Relaxed structures: amorphous Nb77Si23 oxide

A learned potential made each cell by melting and quenching, and DFT then relaxed it at 0 K.

A cell of the glass, with its volume free (Nb22O69Si7), relaxed in r2SCAN+rVV10:
98
Lattice="11.5901 0 0 0 11.5901 0 0 0 11.5901" pbc="T T T"
Nb 8.602 9.871 0.216
O 4.405 8.034 0.254
O 10.085 10.845 0.354
O 5.229 0.797 0.472
O 7.149 3.632 0.561
Nb 0.711 10.711 0.552
O 2.378 9.927 0.744
O 8.961 8.123 0.847
O 5.659 5.907 0.949
Nb 9.772 6.342 0.909
O 7.457 10.561 1.567
O 2.036 7.228 1.66
Nb 3.467 8.538 1.67
O 11.576 9.391 1.782
O 0.902 0.466 1.914
O 8.269 5.769 1.927
Nb 5.787 11.38 1.94
O 11.223 6.02 2.036
Nb 6.64 4.732 2.202
O 5.016 3.405 2.28
O 4.587 10.063 2.26
Si 1.006 6.585 2.732
O 3.248 0.968 3.079
Si 1.796 0.28 3.263
O 5.845 0.928 3.327
O 4.182 7.715 3.296
Si 0.462 9.346 3.322
O 1.874 10.212 3.446
O 7.581 3.616 3.457
O 1.664 5.427 3.638
O 5.743 5.629 3.637
Nb 4.413 2.428 3.668
O 0.545 7.785 3.703
O 10.973 10.094 4.253
Si 4.921 6.806 4.402
O 1.105 0.988 4.544
O 3.131 3.511 4.532
O 7.993 1.458 4.904
Si 7.259 2.896 4.868
O 7.292 10.229 5.032
O 5.643 2.788 5.056
O 6.077 7.564 5.294
Nb 2.079 4.861 5.425
O 3.786 6.21 5.473
O 1.298 8.918 5.757
O 1.018 3.372 5.989
O 0.502 5.96 5.966
Nb 7.799 11.529 6.023
Nb 11.007 9.852 6.129
O 7.728 3.733 6.154
O 10.243 8.176 6.233
O 8.434 6.395 6.262
O 9.674 11.103 6.334
Nb 1.424 1.552 6.358
O 3.732 10.22 6.406
O 3.226 1.315 6.526
Si 6.983 7.016 6.542
Nb 10.388 6.246 6.711
O 0.799 11.249 6.747
O 5.947 0.535 6.762
O 10.101 4.347 6.98
O 5.936 5.921 7.208
Nb 2.291 9.32 7.188
O 2.939 4.767 7.336
Si 8.741 3.551 7.382
Nb 4.413 0.06 7.571
O 8.861 1.937 7.72
Nb 4.121 6.106 7.699
O 7.12 8.213 7.683
O 3.127 7.71 7.753
O 7.837 11.031 8.029
O 0.274 9.336 8.082
O 0.915 1.58 8.24
O 10.778 6.759 8.428
O 2.515 10.709 8.632
O 8.213 4.261 8.73
O 5.343 10.214 8.678
Nb 7.023 9.577 8.983
Nb 0.731 11.434 9.015
O 4.292 1.183 9.114
O 10.346 11.554 9.112
Nb 8.78 0.9 9.369
O 4.614 6.264 9.549
Nb 10.866 8.306 9.641
O 7.006 2.164 9.847
O 9.175 9.006 9.797
O 7.729 11.053 10.428
Nb 5.249 1.994 10.523
O 9.393 2.275 10.464
O 7.309 5.774 10.52
O 0.385 9.645 10.458
Nb 8.186 3.88 10.608
O 6.719 8.545 10.639
O 1.037 0.486 10.727
O 4.584 3.564 10.727
Nb 5.834 6.786 10.919
O 10.949 7.171 11.074
O 9.655 4.814 11.401

A cell of the glass, with its volume free (Nb22O69Si7), relaxed in r2SCAN+rVV10:
98
Lattice="11.3733 0 0 0 11.3733 0 0 0 11.3733" pbc="T T T"
O 8.749 5.918 0.123
O 4.585 6.536 0.124
O 0.547 8.113 0.098
Nb 4.949 8.304 0.601
O 10.765 10.327 1.026
Nb 4.662 4.85 1.249
O 6.56 5.01 1.349
O 3.206 3.543 1.359
O 6.589 7.71 1.424
O 7.592 10.949 1.619
Nb 10.956 8.38 1.73
O 9.259 7.764 1.887
Nb 7.746 6.368 1.989
O 4.256 9.219 2.081
O 3.742 0.687 2.339
O 3.975 6.168 2.526
O 0.459 6.811 2.486
O 8.981 4.893 2.837
Nb 3.498 2.434 2.894
O 5.028 3.696 2.958
O 8.33 1.991 3.131
O 11.336 9.194 3.402
Nb 4.654 10.618 3.394
Nb 7.689 0.296 3.468
O 1.7 2.532 3.488
O 5.923 0.799 3.651
O 7.088 6.575 3.718
O 6.535 9.754 3.772
Si 0.868 6.468 4.007
O 10.548 2.823 4.131
Nb 8.824 3.641 4.102
Si 3.838 6.618 4.074
O 9.369 10.747 4.078
O 0.85 4.876 4.292
O 2.317 7.066 4.376
Si 0.675 3.281 4.475
O 4.84 7.823 4.46
O 8.615 8.266 4.714
O 3.985 2.424 4.847
O 3.683 10.491 4.787
O 7.091 3.626 4.9
Nb 6.678 8.176 4.881
Nb 10.148 9.302 4.896
O 4.235 5.365 5.031
O 11.131 7.113 5.059
Nb 5.21 3.765 5.22
O 7.782 0.59 5.584
O 9.48 4.72 5.751
O 0.907 2.874 6.033
O 0.196 9.811 6.18
O 6.354 9.405 6.359
O 6.636 6.758 6.459
Nb 10.426 6.048 6.587
O 9.099 9.904 6.739
O 10.046 1.561 6.84
O 9.39 7.474 7.038
O 5.246 3.761 7.052
O 0.849 5.571 7.102
Nb 8.564 0.395 7.19
Si 0.188 2.045 7.204
O 1.118 0.774 7.604
Si 6.073 9.748 7.9
Nb 0.708 10.319 7.885
O 7.254 1.386 8.172
Nb 6.31 6.674 8.23
O 2.175 9.242 8.226
O 5.177 11.052 8.187
O 0.043 3.032 8.502
O 4.661 5.863 8.497
Nb 9.235 8.88 8.526
O 5.55 8.38 8.582
O 7.537 10.197 8.581
O 10.325 5.62 8.675
O 11.05 8.568 8.717
O 10.186 10.944 8.677
O 2.606 4.026 8.758
Nb 4.461 3.977 8.945
Nb 1.087 5.155 8.944
Si 5.87 0.953 8.954
O 4.777 2.108 8.968
O 7.085 4.982 9.058
O 8.086 7.341 9.114
O 1.829 6.704 9.547
Nb 8.764 5.279 9.833
O 0.889 10.403 10.042
Si 10.924 3.01 10.105
O 9.365 3.474 10.122
Nb 1.754 8.599 10.077
O 6.262 0.574 10.482
O 9.06 9.516 10.525
O 0.426 4.308 10.566
O 4.795 4.129 10.749
O 8.868 0.665 10.824
O 11.296 1.603 10.774
Nb 10.549 11.174 10.781
O 3.318 8.89 10.894
O 6.094 9.38 10.957
Nb 7.525 10.686 11.146

A cell of the glass, with its volume free (Nb24O72Si6), relaxed in r2SCAN+rVV10:
102
Lattice="11.7149 0 0 0 11.7149 0 0 0 11.7149" pbc="T T T"
O 9.557 2.375 0.226
O 7.75 9.348 0.151
O 5.392 11.603 0.42
O 10.642 6.014 0.469
O 0.329 3.667 0.751
O 2.082 7.944 0.941
Nb 8.717 1.014 1.249
O 6.79 1.835 1.306
O 9.695 11.146 1.336
O 4.705 8.047 1.395
Nb 8.408 9.629 1.8
O 9.755 8.307 1.88
O 9.618 4.385 2.004
Si 1.012 3.908 2.207
Nb 10.011 6.464 2.226
Nb 5.577 0.163 2.313
O 1.606 5.417 2.273
O 7.483 11.329 2.295
O 2.336 3.031 2.378
O 4.101 1.275 2.635
Nb 1.672 7.299 2.61
O 7.029 8.78 2.784
O 9.346 1.892 2.902
O 4.913 10.283 2.946
Si 9.959 3.363 3.241
O 11.601 3.468 3.328
O 11.444 6.641 3.282
Nb 5.135 8.331 3.267
O 8.494 6.307 3.387
O 3.289 7.438 3.449
O 0.932 8.916 3.426
Si 3.167 2.256 3.498
O 5.971 6.775 4.027
O 6.316 0.986 4.05
O 2.107 1.49 4.44
O 4.067 3.179 4.51
O 9.265 3.923 4.6
Si 7.496 6.661 4.581
O 10.259 9.224 4.77
O 8.187 10.743 4.936
Nb 0.439 9.515 5.128
O 4.73 8.902 5.168
O 0.588 11.304 5.159
O 7.907 8.067 5.282
Nb 7.42 0.689 5.45
Si 8.839 9.359 5.508
O 7.518 5.549 5.809
O 2.181 8.942 5.79
O 6.561 2.678 6.03
O 8.859 1.758 6.078
Nb 1.751 1.022 6.238
O 3.858 0.625 6.308
Nb 4.679 3.156 6.315
Nb 8.464 3.633 6.318
Nb 3.76 8.556 6.707
O 5.026 4.838 6.816
O 0.305 2.023 6.869
O 6.528 11.654 6.919
O 11.626 8.614 6.956
O 2.815 2.702 7.062
O 8.989 9.54 7.101
O 3.017 6.721 7.205
O 10.063 3.853 7.264
O 5.39 7.533 7.284
O 1.612 11.281 7.433
Nb 6.509 6.119 7.623
Nb 4.886 0.211 7.821
O 1.043 4.882 7.848
O 4.158 10.085 7.898
O 7.578 4.308 7.992
O 4.958 2.217 8.143
O 7.986 7.244 8.075
Nb 0.022 3.457 8.191
Si 8.589 8.698 8.418
O 2.184 8.717 8.465
Nb 2.403 6.16 8.826
Nb 0.04 8.498 8.755
O 3.253 0.481 9.073
Nb 2.245 10.508 9.117
Nb 3.196 2.571 9.237
O 7.542 9.658 9.19
O 1.347 2.445 9.343
O 3.217 4.495 9.284
O 9.934 8.453 9.293
O 6.03 5.717 9.387
O 0.694 6.848 9.438
O 5.8 0.151 9.625
O 0.425 10.197 9.57
O 7.251 2.339 9.826
O 10.924 3.865 9.882
Nb 7.146 4.245 10.049
O 3.399 7.02 10.278
Nb 6.648 10.45 10.625
O 5.296 9.149 10.741
O 4.178 2.149 10.782
O 8.607 4.855 10.945
O 2.839 9.955 10.897
Nb 6.067 1.736 11.21
O 7.74 0.271 11.299
O 6.022 3.732 11.428
Nb 3.698 8.391 11.516
Nb 10.367 4.144 11.662

A cell of the glass, with its volume free (Nb22O69Si7), relaxed in r2SCAN+rVV10:
98
Lattice="11.3155 0 0 0 11.3155 0 0 0 11.3155" pbc="T T T"
O 6.012 3.197 0.431
O 3.449 4.037 0.379
O 5.616 5.952 0.427
O 2.449 1.103 0.645
O 8.495 3.837 0.594
O 8.704 0.077 0.791
Si 5.729 10.028 0.932
O 6.011 8.42 1.006
O 4.222 10.5 0.992
O 9.686 8.096 1.166
O 1.705 9.963 1.242
Nb 4.97 4.434 1.319
Si 2.846 11.13 1.519
O 0.044 1.854 1.617
O 10.776 4.538 2.246
Nb 8.797 4.492 2.313
O 3.34 5.891 2.365
O 6.467 10.429 2.369
Nb 8.434 10.835 2.442
O 6.91 4.871 2.697
Nb 9.755 7.946 2.948
O 2.895 0.072 3.098
Nb 11.311 3.011 3.196
O 1.861 3.371 3.234
O 4.694 3.905 3.18
O 9.089 6.283 3.237
O 10.225 10.327 3.174
O 9.085 3.085 3.414
O 8.132 8.949 3.393
O 4.362 9.137 3.539
O 8.079 0.782 3.726
O 0.182 7.843 3.675
Nb 2.89 4.903 3.759
Nb 6.13 8.824 3.956
O 6.176 6.97 4.175
O 11.013 1.324 4.385
Nb 5.966 5.048 4.483
Nb 2.888 10.083 4.516
Si 10.887 11.03 4.525
O 1.574 5.881 4.704
O 6.755 3.304 4.845
O 1.031 10.449 4.81
O 11.188 3.761 5.012
Si 1.073 7.395 4.978
O 2.402 8.302 5.129
O 4.209 5.192 5.21
Nb 7.714 1.819 5.291
O 6.184 9.569 5.58
O 3.837 10.991 5.724
O 9.92 10.618 5.794
O 0.05 7.495 6.237
O 6.52 0.823 6.257
O 9.16 2.224 6.315
O 6.527 5.307 6.343
Nb 11.146 2.617 6.492
O 1.893 2.571 6.64
O 4.67 3.145 6.976
Nb 5.299 10.776 7.189
O 0.079 0.843 7.262
Si 10.412 10.889 7.356
Nb 5.206 4.82 7.607
O 4.328 9.207 7.661
O 4.227 6.433 7.795
Si 0.174 7.989 7.781
O 10.814 3.713 7.867
O 11.248 9.605 7.911
Nb 3.12 2.345 7.975
O 4.212 0.741 8.084
O 1.718 7.741 8.209
O 9.172 11.241 8.319
O 6.652 10.486 8.446
O 10.231 7.336 8.63
O 3.481 4.164 8.786
Nb 3.568 7.912 8.834
O 0.862 5.235 9.149
O 6.155 4.36 9.154
O 8.752 4.309 9.34
O 2.046 2.241 9.518
Nb 10.63 4.258 9.801
Nb 7.949 10.959 9.788
O 7.639 1.669 9.875
O 5.208 7.874 9.901
O 2.791 9.477 9.9
O 10.508 2.417 10.233
Nb 2.388 4.839 10.2
O 8.85 9.417 10.2
Nb 7.412 3.408 10.317
O 2.937 6.552 10.334
O 0.382 0.114 10.432
Nb 9.588 7.534 10.437
O 7.689 7.093 10.634
O 0.098 8.357 10.664
Nb 1.2 9.789 10.747
O 10.153 5.825 10.938
O 6.438 10.681 10.989
Si 6.146 7.339 11.092
Nb 0.826 1.894 11.189
O 0.886 3.91 11.227

A cell of the glass, with its volume free (Nb22O69Si7), relaxed in r2SCAN+rVV10:
98
Lattice="11.561 0 0 0 11.561 0 0 0 11.561" pbc="T T T"
O 4.167 6.944 0.063
O 6.699 11.011 0.181
Nb 8.28 0.665 0.293
O 0.684 2.709 0.298
O 0.28 11.513 0.431
O 7.35 5.055 0.461
Nb 6.1 6.45 0.451
O 1.099 5.952 0.647
O 6.781 8.12 0.829
Si 8.884 4.783 0.971
O 9.752 1.393 1.242
O 9.602 6.205 1.223
Nb 2.875 7.999 1.184
O 1.089 8.577 1.203
O 2.783 3.783 1.481
Nb 11.034 7.445 1.482
O 8.572 10.521 1.499
O 4.036 9.362 1.559
Nb 0.072 1.481 1.652
Nb 6.737 9.834 1.672
O 7.101 1.551 1.781
O 5.374 5.957 2.056
O 10.148 8.865 2.215
O 8.924 3.927 2.328
O 1.96 1.412 2.547
O 3.018 6.997 2.712
O 11.337 3.011 2.826
O 5.663 11.026 2.933
O 4.464 2.007 3.125
O 11.549 6.58 3.081
Si 9.155 9.962 3.092
O 7.696 9.193 3.209
O 11.459 0.266 3.306
Nb 2.811 3.265 3.269
Nb 6.216 1.64 3.375
O 5.175 8.216 3.559
O 8.836 11.557 3.632
O 2.541 10.283 3.683
O 1.776 4.76 3.817
Nb 4.407 9.834 3.779
Nb 4.573 6.243 3.864
Nb 9.908 3.593 3.996
O 4.21 4.4 3.955
Nb 1.641 0.335 4.204
O 6.693 3.284 4.182
Si 0.594 5.733 4.306
O 10.048 9.78 4.544
O 6.291 5.965 4.589
O 9.699 2.013 4.931
O 2.11 2.166 4.882
O 11.12 4.68 4.949
O 8.645 4.786 4.884
Nb 10.082 0.022 5.116
Si 7.076 4.632 5.057
O 6.43 0.784 5.167
O 0.975 6.827 5.455
O 3.647 6.79 5.497
O 4.727 9.867 5.592
O 0.387 0.095 5.687
O 3.045 0.133 5.808
O 6.702 4.494 6.623
O 8.826 11.49 6.635
Nb 2.263 6.96 6.793
Nb 7.062 0.567 6.852
Nb 2.465 1.689 6.924
O 3.807 2.91 6.881
O 0.633 2.409 7.123
O 2.7 8.879 7.094
O 2.17 5.053 7.246
Nb 3.891 10.344 7.315
O 5.787 11.08 7.61
O 6.959 2.192 7.771
Si 6.676 3.785 8.048
O 2.986 0.187 8.166
O 3.743 6.482 8.343
O 0.865 7.362 8.306
Nb 3.376 4.239 8.483
O 5.241 4.058 8.733
O 2.366 2.641 8.872
Nb 0.226 2.705 8.925
O 9.9 2.83 8.942
O 4.556 9.248 8.909
O 7.782 4.284 9.116
O 0.223 0.973 9.599
Nb 4.323 7.602 9.679
O 0.123 10.002 9.73
O 0.577 4.32 9.821
Nb 0.683 8.229 9.905
Si 8.768 3.338 9.987
O 5.993 6.855 10.036
O 3.121 4.684 10.347
O 2.486 8.197 10.522
Si 11.184 11.341 10.525
O 7.939 2.082 10.62
O 9.56 11.408 10.622
O 10.942 7.554 10.974
O 9.529 4.072 11.216
Nb 1.645 4.372 11.527

A cell of the glass, with its volume free (Nb24O72Si6), relaxed in r2SCAN+rVV10:
102
Lattice="11.3414 0 0 0 11.3414 0 0 0 11.3414" pbc="T T T"
O 0.022 5.569 0.169
O 6.096 1.304 0.29
O 7.814 8.525 0.522
O 2.535 3.22 0.657
O 5.805 4.59 0.653
O 8.997 1.718 0.816
O 0.492 1.372 0.96
O 3.014 8.458 1.177
Nb 10.483 0.078 1.306
Nb 7.417 5.594 1.294
O 7.364 10.906 1.378
O 4.001 1.038 1.474
O 9.226 6.236 1.591
Si 8.115 9.497 1.789
O 0.626 10.3 1.898
Nb 1.154 2.817 2.027
O 7.953 4.041 2.147
O 1.41 4.836 2.055
Nb 5.592 0.278 2.219
O 9.693 9.629 2.184
O 10.665 3.535 2.306
Nb 10.886 5.617 2.277
O 4.931 9.878 2.25
O 6.456 6.776 2.46
O 0.352 7.321 2.612
Nb 8.72 2.397 2.849
O 9.934 0.83 2.928
O 7.088 1.577 2.895
Nb 3.665 8.423 2.943
O 7.397 9.114 3.175
Nb 0.161 9.126 3.304
O 3.541 6.566 3.404
O 1.953 2.237 3.512
Si 6.646 7.812 3.72
O 2.19 9.026 3.784
O 5.188 0.334 4.099
O 10.209 5.518 4.1
O 5.177 8.126 4.316
O 10.115 8.161 4.457
O 9.1 2.91 4.598
O 0.148 10.199 4.841
O 7.55 7.15 4.862
O 5.721 4.721 4.969
O 4.006 2.409 5.135
Nb 4.3 5.89 5.094
O 0.433 3.485 5.17
Si 5.144 1.301 5.385
Nb 9.343 6.807 5.368
Nb 2.205 2.795 5.539
O 2.928 4.765 5.497
O 6.529 2.105 5.624
O 1.588 0.912 5.813
O 8.349 5.016 5.887
Nb 10.148 3.859 6
Nb 6.942 3.812 6.307
O 10.634 5.635 6.606
Nb 0.45 11.025 6.592
O 9.927 0.151 6.723
O 4.894 6.698 6.697
O 4.774 0.559 6.786
O 8.61 2.936 7.158
O 9.221 7.581 7.166
O 7.312 11.314 7.341
O 2.215 2.812 7.41
O 1.161 9.472 7.482
O 10.915 3.091 7.626
O 5.167 9.369 7.752
Si 8.833 11.247 7.898
O 6.294 4.069 7.956
O 3.048 7.681 8.09
Nb 5.629 11.029 8.234
O 0.641 0.658 8.265
Nb 10.147 6.629 8.474
Nb 4.921 7.52 8.481
Si 1.655 8.348 8.538
O 0.603 7.107 8.557
O 9.144 9.829 8.597
Nb 1.106 2.358 8.93
Nb 9.319 3.063 9.007
O 9.409 4.955 8.988
O 6.885 7.952 9.039
O 8.869 1.031 9.113
O 5.167 5.865 9.386
O 1.597 4.188 9.639
O 4.572 0.388 9.657
O 9.577 7.643 9.916
O 6.98 10.638 9.901
O 10.803 2.636 10.038
Nb 8.109 8.916 9.966
O 2.303 1.509 10.125
O 7.633 2.937 10.086
Nb 6.181 4.469 10.142
O 1.858 8.829 10.094
O 4.68 3.168 10.168
O 4.453 8.35 10.222
O 7.595 5.665 10.732
Nb 7.819 0.864 10.974
Nb 3.982 1.683 10.969
O 2.82 6.467 10.976
Si 3.046 8.087 10.951
O 9.37 10.783 11.186
Nb 1.743 4.982 11.287
